Relaxed structures: P4/mbm Ta3B2(100) on Imm2 Cu2SnTe3(010)

4 cells of Ta3B2(100) on 3 of Cu2SnTe3(010), with [010] along [001]; the film is strained by −0.5% and −2.1% in the plane and +0.6% along its normal. The learned potential PET-MAD placed the film on the substrate, for up to three pairs of terminations. DFT then relaxed up to 6 Å on each side of the interface, with the rest of the substrate held and the rest of the film rigid, and the same atoms of each slab alone.

The interface (32 B, 12 Cu, 6 Sn, 48 Ta and 18 Te atoms), relaxed in r2SCAN+rVV10:
116
Lattice="0 6.0386 0 -13.0481 0 0 0 0 38.4" pbc="T T F"
Te -10.884 4.525 7.427
Te -6.535 4.525 7.427
Te -2.185 4.525 7.427
Cu -8.708 5.583 8.135
Cu -4.359 5.583 8.135
Cu -0.009 5.583 8.135
Sn -10.881 3.203 9.83
Sn -6.532 3.203 9.83
Sn -2.182 3.203 9.83
Te -8.706 1.366 9.875
Te -4.356 1.366 9.875
Te -0.007 1.366 9.875
Cu -8.698 0.004 12.062
Cu -4.349 0.004 12.062
Cu 0 0.004 12.062
Te -10.873 4.703 12.182
Te -6.524 4.703 12.182
Te -2.175 4.703 12.182
Cu -6.53 2.662 13.769
Te -8.864 1.631 14.03
Te -0.082 1.715 14.042
Te -4.198 1.661 14.101
Cu -10.992 3.13 14.357
Cu -2.175 3.324 14.434
Sn -4.427 4.816 14.749
Sn -0.012 4.978 14.793
Sn -6.803 0.61 15.712
Te -10.831 3.793 17.055
Te -1.512 3.187 17.192
Te -7.205 3.476 17.155
Te -4.217 5.571 17.721
Te -12.822 0.631 18.335
Te -8.861 0.629 18.345
Cu -2.584 1.243 18.65
Cu -6.012 1.275 18.555
Cu -10.831 2.098 19.003
Ta -12.5 4.109 19.344
Ta -9.145 4.112 19.348
Ta -5.936 4.046 19.466
Ta -2.622 4.06 19.488
B -12.497 1.949 20.409
B -9.141 1.944 20.416
B -5.913 1.967 20.472
B -2.659 1.958 20.514
Ta -10.82 0.027 20.673
Ta -7.497 0.085 20.718
Ta -1.069 0.08 20.736
Ta -4.287 0.157 20.681
Ta -10.812 3.169 21.564
Ta -7.548 3.185 21.615
Ta -4.286 3.203 21.645
Ta -1.026 3.182 21.628
B -9.179 4.882 21.946
B -12.444 4.879 21.954
B -5.907 4.904 21.979
B -2.671 4.904 21.986
Ta -12.436 1.175 22.656
Ta -9.187 1.175 22.654
Ta -5.913 1.192 22.703
Ta -2.668 1.19 22.718
B -12.432 3.555 23.343
B -9.191 3.555 23.339
B -5.924 3.566 23.368
B -2.655 3.566 23.375
Ta -10.811 5.292 23.77
Ta -7.55 5.298 23.789
Ta -4.29 5.302 23.799
Ta -1.025 5.297 23.794
Ta -10.812 2.276 24.678
Ta -7.554 2.279 24.685
Ta -4.29 2.285 24.697
Ta -1.021 2.279 24.689
B -12.443 0.548 25.114
B -9.181 0.548 25.114
B -5.919 0.548 25.114
B -2.657 0.548 25.114
Ta -12.443 4.227 25.786
Ta -9.181 4.227 25.786
Ta -5.919 4.227 25.786
Ta -2.657 4.227 25.786
B -12.443 1.871 26.441
B -9.181 1.871 26.441
B -5.919 1.871 26.441
B -2.657 1.871 26.441
Ta -10.813 0.123 26.889
Ta -7.551 0.123 26.889
Ta -4.289 0.123 26.889
Ta -1.027 0.123 26.889
Ta -10.812 3.17 27.769
Ta -7.551 3.17 27.769
Ta -4.288 3.17 27.769
Ta -1.026 3.17 27.769
B -12.444 4.891 28.254
B -9.182 4.891 28.254
B -5.92 4.891 28.254
B -2.658 4.891 28.254
Ta -12.443 1.212 28.839
Ta -9.181 1.212 28.839
Ta -5.919 1.212 28.839
Ta -2.657 1.212 28.839
B -12.445 3.535 29.525
B -9.183 3.535 29.525
B -5.921 3.535 29.525
B -2.659 3.535 29.525
Ta -10.814 5.274 30.055
Ta -7.552 5.274 30.055
Ta -4.29 5.274 30.055
Ta -1.028 5.274 30.055
Ta -10.815 2.237 30.834
Ta -7.553 2.237 30.834
Ta -4.291 2.237 30.834
Ta -1.029 2.237 30.834
B -12.446 0.636 31.029
B -9.184 0.636 31.029
B -5.922 0.636 31.029
B -2.66 0.636 31.029

The strained slab of P4/mbm Ta3B2(100) alone (32 B and 48 Ta atoms), relaxed in r2SCAN+rVV10:
80
Lattice="0 6.0386 0 -13.0481 0 0 0 0 25.6" pbc="T T F"
Ta -12.444 4.037 7.065
Ta -9.175 4.039 7.065
Ta -5.919 4.036 7.064
Ta -2.653 4.039 7.065
B -12.44 1.909 7.925
B -9.179 1.91 7.925
B -5.916 1.909 7.926
B -2.655 1.91 7.925
Ta -10.81 0.134 8.114
Ta -7.548 0.136 8.114
Ta -4.286 0.134 8.114
Ta -1.023 0.136 8.114
Ta -10.809 3.163 9.088
Ta -7.548 3.163 9.089
Ta -4.285 3.163 9.088
Ta -1.024 3.163 9.089
B -12.441 4.894 9.412
B -9.178 4.894 9.412
B -5.917 4.894 9.412
B -2.655 4.894 9.412
Ta -12.44 1.163 10.165
Ta -9.179 1.163 10.165
Ta -5.916 1.163 10.165
Ta -2.655 1.163 10.165
B -12.441 3.548 10.855
B -9.179 3.548 10.855
B -5.917 3.548 10.855
B -2.655 3.548 10.855
Ta -10.81 5.283 11.255
Ta -7.548 5.283 11.255
Ta -4.286 5.283 11.255
Ta -1.024 5.283 11.255
Ta -10.81 2.267 12.167
Ta -7.548 2.267 12.167
Ta -4.285 2.267 12.167
Ta -1.024 2.267 12.167
B -12.441 0.537 12.593
B -9.178 0.537 12.593
B -5.916 0.537 12.593
B -2.654 0.537 12.593
Ta -12.441 4.217 13.264
Ta -9.179 4.217 13.264
Ta -5.917 4.217 13.264
Ta -2.655 4.217 13.264
B -12.441 1.861 13.919
B -9.179 1.861 13.919
B -5.917 1.861 13.919
B -2.655 1.861 13.919
Ta -10.81 0.112 14.368
Ta -7.548 0.112 14.368
Ta -4.286 0.112 14.368
Ta -1.024 0.112 14.368
Ta -10.81 3.159 15.248
Ta -7.548 3.159 15.248
Ta -4.286 3.159 15.248
Ta -1.024 3.159 15.248
B -12.442 4.88 15.733
B -9.18 4.88 15.733
B -5.918 4.88 15.733
B -2.656 4.88 15.733
Ta -12.441 1.202 16.318
Ta -9.178 1.202 16.318
Ta -5.917 1.202 16.318
Ta -2.654 1.202 16.318
B -12.442 3.524 17.004
B -9.18 3.524 17.004
B -5.918 3.524 17.004
B -2.656 3.524 17.004
Ta -10.811 5.263 17.534
Ta -7.549 5.263 17.534
Ta -4.287 5.263 17.534
Ta -1.025 5.263 17.534
Ta -10.813 2.226 18.312
Ta -7.551 2.226 18.312
Ta -4.289 2.226 18.312
Ta -1.027 2.226 18.312
B -12.444 0.626 18.507
B -9.181 0.626 18.507
B -5.919 0.626 18.507
B -2.657 0.626 18.507

The interface (32 B, 12 Cu, 6 Sn, 48 Ta and 18 Te atoms), relaxed in r2SCAN+rVV10:
116
Lattice="0 6.0386 0 -13.0481 0 0 0 0 38.4" pbc="T T F"
Te -10.884 4.525 7.464
Te -6.535 4.525 7.464
Te -2.185 4.525 7.464
Cu -8.708 5.583 8.173
Cu -4.359 5.583 8.173
Cu -0.009 5.583 8.173
Te -8.706 1.366 9.913
Te -4.356 1.366 9.913
Te -0.007 1.366 9.913
Sn -10.881 3.203 9.867
Sn -6.532 3.203 9.867
Sn -2.182 3.203 9.867
Cu -8.698 0.004 12.099
Cu -4.349 0.004 12.099
Cu 0 0.004 12.099
Te -10.873 4.703 12.219
Te -6.524 4.703 12.219
Te -2.175 4.703 12.219
Te -8.697 1.854 13.808
Cu -2.174 2.684 13.856
Te -12.97 1.567 14.166
Te -4.425 1.566 14.165
Cu -10.919 3.033 14.154
Cu -6.475 3.033 14.154
Te -2.17 4.577 15.637
Sn -8.693 5.985 15.751
Te -10.865 4.386 16.378
Te -6.52 4.385 16.379
Sn -4.256 0.176 16.699
Sn -0.082 0.176 16.7
Te -8.691 1.946 17.773
Te -4.09 2.933 18.251
Te -0.242 2.933 18.251
Cu -2.166 4.776 18.303
Cu -10.315 4.109 19.049
Cu -7.065 4.11 19.049
Ta -3.833 0.537 19.699
Ta -0.499 0.537 19.699
Ta -10.323 0.72 19.74
Ta -7.057 0.72 19.74
B -11.907 5.151 20.237
B -8.69 5.16 20.156
B -5.473 5.151 20.237
B -2.166 5.13 20.289
Ta -2.166 2.733 20.472
Ta -11.97 2.72 20.658
Ta -8.69 2.738 20.672
Ta -5.41 2.72 20.658
B -8.69 0.4 21.439
B -2.166 0.435 21.425
B -11.948 0.404 21.476
B -5.432 0.404 21.476
Ta -10.309 4.66 21.861
Ta -7.07 4.66 21.861
Ta -3.807 4.651 21.877
Ta -0.524 4.651 21.877
Ta -10.318 1.663 22.73
Ta -7.062 1.663 22.73
Ta -3.792 1.669 22.701
Ta -0.54 1.669 22.701
B -11.942 3.37 23.162
B -8.69 3.376 23.164
B -5.438 3.37 23.162
B -2.166 3.371 23.154
Ta -11.951 5.746 23.849
Ta -5.429 5.746 23.849
Ta -2.166 5.747 23.837
Ta -8.69 5.749 23.851
B -11.955 2.064 24.486
B -8.69 2.064 24.499
B -5.424 2.064 24.486
B -2.166 2.069 24.475
Ta -10.321 3.794 24.935
Ta -7.059 3.794 24.935
Ta -3.797 3.794 24.935
Ta -0.535 3.794 24.935
Ta -10.321 0.775 25.835
Ta -7.059 0.775 25.835
Ta -3.797 0.775 25.835
Ta -0.535 0.775 25.835
B -11.951 5.081 26.275
B -8.689 5.081 26.275
B -5.427 5.081 26.275
B -2.165 5.081 26.275
Ta -11.952 2.733 26.921
Ta -8.69 2.733 26.921
Ta -5.428 2.733 26.921
Ta -2.166 2.733 26.921
B -11.952 0.364 27.601
B -8.69 0.364 27.601
B -5.428 0.364 27.601
B -2.166 0.364 27.601
Ta -10.321 4.682 28.05
Ta -7.059 4.682 28.05
Ta -3.797 4.682 28.05
Ta -0.535 4.682 28.05
Ta -10.321 1.649 28.881
Ta -7.059 1.649 28.881
Ta -3.797 1.649 28.881
Ta -0.535 1.649 28.881
B -11.954 3.45 29.295
B -8.692 3.45 29.295
B -5.43 3.45 29.295
B -2.168 3.45 29.295
Ta -11.953 5.75 30.189
Ta -8.691 5.75 30.189
Ta -5.429 5.75 30.189
Ta -2.167 5.75 30.189
B -11.953 2.113 30.484
B -8.691 2.113 30.484
B -5.429 2.113 30.484
B -2.167 2.113 30.484
Ta -10.322 3.6 30.975
Ta -7.06 3.6 30.975
Ta -3.798 3.6 30.975
Ta -0.536 3.6 30.975

The strained slab of P4/mbm Ta3B2(100) alone (32 B and 48 Ta atoms), relaxed in r2SCAN+rVV10:
80
Lattice="0 6.0386 0 -13.0481 0 0 0 0 25.6" pbc="T T F"
Ta -10.319 0.579 7.189
Ta -7.057 0.579 7.189
Ta -3.795 0.579 7.189
Ta -0.533 0.579 7.189
B -11.95 5.148 7.681
B -8.688 5.148 7.681
B -5.426 5.148 7.681
B -2.164 5.148 7.681
Ta -11.95 2.715 7.986
Ta -8.688 2.715 7.986
Ta -5.426 2.715 7.986
Ta -2.164 2.715 7.986
B -11.95 0.417 8.884
B -8.688 0.417 8.884
B -5.426 0.417 8.884
B -2.164 0.417 8.884
Ta -10.319 4.607 9.282
Ta -7.057 4.607 9.282
Ta -3.795 4.607 9.282
Ta -0.533 4.607 9.282
Ta -10.319 1.642 10.13
Ta -7.057 1.642 10.13
Ta -3.795 1.642 10.13
Ta -0.533 1.642 10.13
B -11.95 3.337 10.571
B -8.688 3.337 10.571
B -5.426 3.337 10.571
B -2.164 3.337 10.571
Ta -11.95 5.714 11.252
Ta -8.688 5.714 11.252
Ta -5.426 5.714 11.252
Ta -2.164 5.714 11.252
B -11.95 2.032 11.9
B -8.688 2.032 11.9
B -5.426 2.032 11.9
B -2.164 2.032 11.9
Ta -10.319 3.762 12.351
Ta -7.057 3.762 12.351
Ta -3.795 3.762 12.351
Ta -0.533 3.762 12.351
Ta -10.319 0.742 13.25
Ta -7.057 0.742 13.25
Ta -3.795 0.742 13.25
Ta -0.533 0.742 13.25
B -11.949 5.049 13.69
B -8.687 5.049 13.69
B -5.425 5.049 13.69
B -2.163 5.049 13.69
Ta -11.95 2.7 14.336
Ta -8.688 2.7 14.336
Ta -5.426 2.7 14.336
Ta -2.164 2.7 14.336
B -11.95 0.332 15.016
B -8.688 0.332 15.016
B -5.426 0.332 15.016
B -2.164 0.332 15.016
Ta -10.319 4.65 15.466
Ta -7.057 4.65 15.466
Ta -3.795 4.65 15.466
Ta -0.533 4.65 15.466
Ta -10.319 1.617 16.296
Ta -7.057 1.617 16.296
Ta -3.795 1.617 16.296
Ta -0.533 1.617 16.296
B -11.952 3.417 16.71
B -8.69 3.417 16.71
B -5.428 3.417 16.71
B -2.166 3.417 16.71
Ta -11.951 5.718 17.605
Ta -8.689 5.718 17.605
Ta -5.427 5.718 17.605
Ta -2.165 5.718 17.605
B -11.951 2.08 17.9
B -8.689 2.08 17.9
B -5.427 2.08 17.9
B -2.165 2.08 17.9
Ta -10.32 3.567 18.391
Ta -7.058 3.567 18.391
Ta -3.796 3.567 18.391
Ta -0.534 3.567 18.391

The interface (32 B, 12 Cu, 6 Sn, 48 Ta and 18 Te atoms), relaxed in r2SCAN+rVV10:
116
Lattice="0 6.0386 0 -13.0481 0 0 0 0 38.4" pbc="T T F"
Te -10.884 4.525 7.257
Te -6.535 4.525 7.257
Te -2.185 4.525 7.257
Cu -8.708 5.583 7.965
Cu -4.359 5.583 7.965
Cu -0.009 5.583 7.965
Te -8.706 1.366 9.705
Te -4.356 1.366 9.705
Te -0.007 1.366 9.705
Sn -10.881 3.203 9.66
Sn -6.532 3.203 9.66
Sn -2.182 3.203 9.66
Cu -8.698 0.004 11.892
Cu -4.349 0.004 11.892
Cu 0 0.004 11.892
Te -10.873 4.703 12.012
Te -6.524 4.703 12.012
Te -2.175 4.703 12.012
Te -8.702 1.933 13.531
Cu -2.179 2.893 13.81
Cu -11.051 2.914 13.869
Cu -6.353 2.914 13.87
Te -4.281 1.454 14.038
Te -0.076 1.454 14.037
Sn -8.703 0.193 15.593
Te -10.955 4.605 15.832
Te -6.452 4.605 15.834
Te -2.179 3.966 16.146
Sn -4.045 0.095 16.715
Sn -0.313 0.096 16.715
Te -8.706 1.856 17.832
Cu -10.067 4.561 18.244
Cu -7.344 4.56 18.244
Te -12.134 2.672 18.479
Te -5.277 2.669 18.479
Cu -2.181 3.05 18.634
B -2.181 4.967 19.63
B -11.946 5.081 19.622
B -5.465 5.082 19.623
B -8.706 5.026 19.689
Ta -3.784 0.643 19.819
Ta -0.579 0.644 19.819
Ta -10.372 0.748 19.886
Ta -7.04 0.748 19.887
Ta -3.798 3.606 20.746
Ta -0.566 3.606 20.746
Ta -10.368 3.618 20.783
Ta -7.043 3.618 20.783
B -2.182 1.861 21.223
B -11.971 1.883 21.328
B -8.706 1.919 21.252
B -5.441 1.883 21.328
Ta -11.981 5.597 21.884
Ta -8.706 5.626 21.881
Ta -5.431 5.597 21.885
Ta -2.182 5.599 21.887
B -11.973 3.238 22.527
B -5.438 3.238 22.527
B -2.182 3.232 22.502
B -8.706 3.257 22.514
Ta -10.337 1.516 23.002
Ta -7.074 1.516 23.002
Ta -3.802 1.512 22.985
Ta -0.561 1.512 22.985
Ta -10.34 4.512 23.877
Ta -7.072 4.512 23.877
Ta -3.811 4.509 23.874
Ta -0.553 4.509 23.874
B -11.969 0.214 24.319
B -8.706 0.21 24.319
B -5.443 0.214 24.319
B -2.182 0.208 24.319
Ta -11.968 2.582 24.99
Ta -8.706 2.582 24.99
Ta -5.444 2.582 24.99
Ta -2.182 2.582 24.99
B -11.967 4.94 25.662
B -8.705 4.94 25.662
B -5.443 4.94 25.662
B -2.181 4.94 25.662
Ta -10.337 0.634 26.08
Ta -7.075 0.634 26.08
Ta -3.813 0.634 26.08
Ta -0.551 0.634 26.08
Ta -10.337 3.656 26.987
Ta -7.075 3.656 26.987
Ta -3.813 3.656 26.987
Ta -0.551 3.656 26.987
B -11.969 1.929 27.401
B -8.707 1.929 27.401
B -5.444 1.929 27.401
B -2.182 1.929 27.401
Ta -11.968 5.589 28.084
Ta -8.706 5.589 28.084
Ta -5.444 5.589 28.084
Ta -2.182 5.589 28.084
B -11.969 3.273 28.805
B -8.707 3.273 28.805
B -5.444 3.273 28.805
B -2.182 3.273 28.805
Ta -10.337 1.551 29.162
Ta -7.075 1.551 29.162
Ta -3.813 1.551 29.162
Ta -0.551 1.551 29.162
Ta -10.339 4.551 30.093
Ta -7.077 4.551 30.093
Ta -3.815 4.551 30.093
Ta -0.553 4.551 30.093
B -11.969 0.287 30.294
B -8.707 0.287 30.294
B -5.445 0.287 30.294
B -2.183 0.287 30.294
Ta -11.968 2.418 31.159
Ta -8.706 2.418 31.159
Ta -5.444 2.418 31.159
Ta -2.182 2.418 31.159

The strained slab of P4/mbm Ta3B2(100) alone (32 B and 48 Ta atoms), relaxed in r2SCAN+rVV10:
80
Lattice="0 6.0386 0 -13.0481 0 0 0 0 25.6" pbc="T T F"
B -11.967 4.977 7.056
B -8.705 4.977 7.056
B -5.443 4.977 7.056
B -2.181 4.977 7.056
Ta -10.336 0.527 7.288
Ta -7.074 0.527 7.288
Ta -3.812 0.527 7.288
Ta -0.55 0.527 7.288
Ta -10.336 3.585 8.047
Ta -7.074 3.585 8.047
Ta -3.812 3.585 8.047
Ta -0.55 3.585 8.047
B -11.967 1.845 8.568
B -8.705 1.845 8.568
B -5.443 1.845 8.568
B -2.181 1.845 8.568
Ta -11.967 5.567 9.27
Ta -8.705 5.567 9.27
Ta -5.443 5.567 9.27
Ta -2.181 5.567 9.27
B -11.967 3.199 9.835
B -8.705 3.199 9.835
B -5.443 3.199 9.835
B -2.181 3.199 9.835
Ta -10.336 1.498 10.333
Ta -7.074 1.498 10.333
Ta -3.812 1.498 10.333
Ta -0.55 1.498 10.333
Ta -10.336 4.465 11.224
Ta -7.074 4.465 11.224
Ta -3.812 4.465 11.224
Ta -0.55 4.465 11.224
B -11.967 0.185 11.67
B -8.705 0.185 11.67
B -5.443 0.185 11.67
B -2.181 0.185 11.67
Ta -11.967 2.546 12.339
Ta -8.705 2.546 12.339
Ta -5.443 2.546 12.339
Ta -2.181 2.546 12.339
B -11.967 4.905 13.011
B -8.705 4.905 13.011
B -5.443 4.905 13.011
B -2.181 4.905 13.011
Ta -10.337 0.599 13.429
Ta -7.075 0.599 13.429
Ta -3.813 0.599 13.429
Ta -0.551 0.599 13.429
Ta -10.337 3.62 14.336
Ta -7.075 3.62 14.336
Ta -3.813 3.62 14.336
Ta -0.551 3.62 14.336
B -11.968 1.894 14.75
B -8.706 1.894 14.75
B -5.444 1.894 14.75
B -2.182 1.894 14.75
Ta -11.967 5.554 15.433
Ta -8.706 5.554 15.433
Ta -5.443 5.554 15.433
Ta -2.181 5.554 15.433
B -11.968 3.238 16.154
B -8.706 3.238 16.154
B -5.444 3.238 16.154
B -2.182 3.238 16.154
Ta -10.336 1.516 16.511
Ta -7.074 1.516 16.511
Ta -3.812 1.516 16.511
Ta -0.55 1.516 16.511
Ta -10.338 4.515 17.442
Ta -7.076 4.515 17.442
Ta -3.814 4.515 17.442
Ta -0.552 4.515 17.442
B -11.969 0.252 17.643
B -8.707 0.252 17.643
B -5.445 0.252 17.643
B -2.183 0.252 17.643
Ta -11.968 2.383 18.508
Ta -8.706 2.383 18.508
Ta -5.444 2.383 18.508
Ta -2.182 2.383 18.508
